Relaxed surfaces of LaRbSi2Te2O12 (P312)

Miller indices refer to the conventional cell with roughly a = 5.0 Å, c = 11.6 Å. A slab's termination, or an adsorbate's site, needn't be the most stable one. Unless it was free, the lattice is the bulk crystal's, which may come from another functional.

A (0001) slab (2 La, 24 O, 2 Rb, 4 Si and 4 Te atoms), relaxed in r2SCAN+rVV10:
36
Lattice="4.9443 0 0 0 8.5638 0 0 0 27.4595" pbc="T T F"
Rb 0.004 0.006 8.226
O 4.099 1.649 10.12
O 1.457 2.692 10.089
O 4.326 4.174 10.102
O 1.603 5.974 10.063
O 3.924 6.998 10.094
O 1.896 8.485 10.08
Te 0 5.693 11.023
Te 2.473 1.442 11.068
Si 0.01 2.865 11.072
Si 2.463 7.126 11.075
O 0.893 1.682 12.195
O 3.491 2.672 12.193
O 0.592 4.215 12.175
O 3.356 5.952 12.161
O 0.997 6.959 12.162
O 3.034 8.492 12.179
La 4.941 0 13.729
La 2.475 4.282 13.731
O 4.061 1.67 15.299
O 1.475 2.677 15.297
O 4.382 4.21 15.281
O 1.579 5.964 15.265
O 3.926 6.954 15.266
O 1.881 8.497 15.284
Te 2.472 1.411 16.436
Si 0.009 2.844 16.385
Te 4.944 5.724 16.391
Si 2.462 7.147 16.387
O 3.317 5.931 17.339
O 0.869 1.692 17.396
O 3.492 2.716 17.365
O 0.576 4.203 17.38
O 1.015 6.974 17.37
O 3.09 8.456 17.358
Rb 2.468 4.288 19.233

A (0001) slab (4 La, 48 O, 4 Rb, 8 Si and 8 Te atoms), relaxed in r2SCAN+rVV10 with the first 38 atoms held:
72
Lattice="4.9443 0 0 0 8.5638 0 0 0 39.019" pbc="T T F"
La 0 0 13.73
La 2.472 4.282 13.73
O 4.056 1.676 15.282
O 1.464 2.675 15.282
O 4.368 4.213 15.282
O 1.584 5.958 15.282
O 3.937 6.957 15.282
O 1.896 8.495 15.282
Te 2.472 1.427 16.413
Si 0 2.855 16.385
Te 0 5.709 16.413
Si 2.472 7.137 16.385
O 0.855 1.667 17.366
O 3.488 2.708 17.366
O 0.601 4.189 17.366
O 3.327 5.949 17.366
O 1.016 6.99 17.366
O 3.073 8.471 17.366
Rb 0 0 19.51
Rb 2.472 4.282 19.51
O 4.089 1.667 21.653
O 1.456 2.708 21.653
O 4.343 4.189 21.653
O 1.617 5.949 21.653
O 3.928 6.99 21.653
O 1.871 8.471 21.653
Te 2.472 1.427 22.606
Si 0 2.855 22.634
Te 0 5.709 22.606
Si 2.472 7.137 22.634
O 0.888 1.676 23.737
O 3.48 2.675 23.737
O 0.576 4.213 23.737
O 3.36 5.958 23.737
O 1.008 6.957 23.737
O 3.048 8.495 23.737
La 0 0 25.289
La 2.472 4.282 25.289
Rb 0.004 0.006 8.226
O 4.099 1.649 10.12
O 1.457 2.692 10.089
O 4.326 4.174 10.102
O 1.603 5.974 10.063
O 3.924 6.998 10.094
O 1.896 8.485 10.08
Te 0 5.693 11.023
Te 2.473 1.442 11.068
Si 0.01 2.865 11.072
Si 2.463 7.126 11.075
O 0.893 1.682 12.195
O 3.491 2.672 12.193
O 0.592 4.215 12.175
O 3.356 5.952 12.161
O 0.997 6.959 12.162
O 3.034 8.492 12.179
O 4.382 4.21 26.84
O 1.579 5.964 26.824
O 3.926 6.954 26.826
O 1.881 8.497 26.844
O 4.061 1.67 26.858
O 1.475 2.677 26.857
Si 0.009 2.844 27.944
Si 2.462 7.147 27.947
Te 2.472 1.411 27.996
Te 4.944 5.724 27.951
O 3.492 2.716 28.925
O 0.576 4.203 28.939
O 3.317 5.931 28.899
O 1.015 6.974 28.93
O 3.09 8.456 28.917
O 0.869 1.692 28.956
Rb 2.468 4.288 30.793
